Relaxed structures: HgMnO3

The amount of Ag in HgMnO3 was varied, by putting it in place of one Hg atom in cells of 40 and 20 atoms. In each cell the atoms and the lattice relaxed.

Ag substituting for Hg in HgMnO3 (Pm-3m), 12.5% Ag, spin-polarized, relaxed in PBE:
{"group": "Pm-3m", "cell": {"a": 7.593}, "sites": [["Ag", "1a", 0, 0, 0], ["Hg", "1b", 0.5, 0.5, 0.5], ["Hg", "3c", 0, 0.5, 0.5], ["Hg", "3d", 0, 0, 0.5], ["Mn", "8g", 0.2493, 0.2493, 0.2493], ["O", "12i", 0, 0.2543, 0.2543], ["O", "12j", 0.251, 0.251, 0.5]]}

Ag substituting for Hg in HgMnO3 (Pm-3m), 12.5% Ag, spin-polarized, relaxed in r2SCAN:
{"group": "Pm-3m", "cell": {"a": 7.515}, "sites": [["Ag", "1a", 0, 0, 0], ["Hg", "1b", 0.5, 0.5, 0.5], ["Hg", "3c", 0, 0.5, 0.5], ["Hg", "3d", 0, 0, 0.5], ["Mn", "8g", 0.2494, 0.2494, 0.2494], ["O", "12i", 0, 0.2548, 0.2548], ["O", "12j", 0.2511, 0.2511, 0.5]]}

Ag substituting for Hg in HgMnO3 (Pm-3m), 25% Ag, spin-polarized, relaxed in PBE:
{"group": "Im-3m", "cell": {"a": 7.582}, "sites": [["Ag", "2a", 0, 0, 0], ["Hg", "6b", 0, 0, 0.5], ["Mn", "8c", 0.25, 0.25, 0.25], ["O", "24h", 0, 0.2528, 0.2528]]}

Ag substituting for Hg in HgMnO3 (Pm-3m), 25% Ag, spin-polarized, relaxed in r2SCAN:
{"group": "Im-3m", "cell": {"a": 7.506}, "sites": [["Ag", "2a", 0, 0, 0], ["Hg", "6b", 0, 0, 0.5], ["Mn", "8c", 0.25, 0.25, 0.25], ["O", "24h", 0, 0.2532, 0.2532]]}
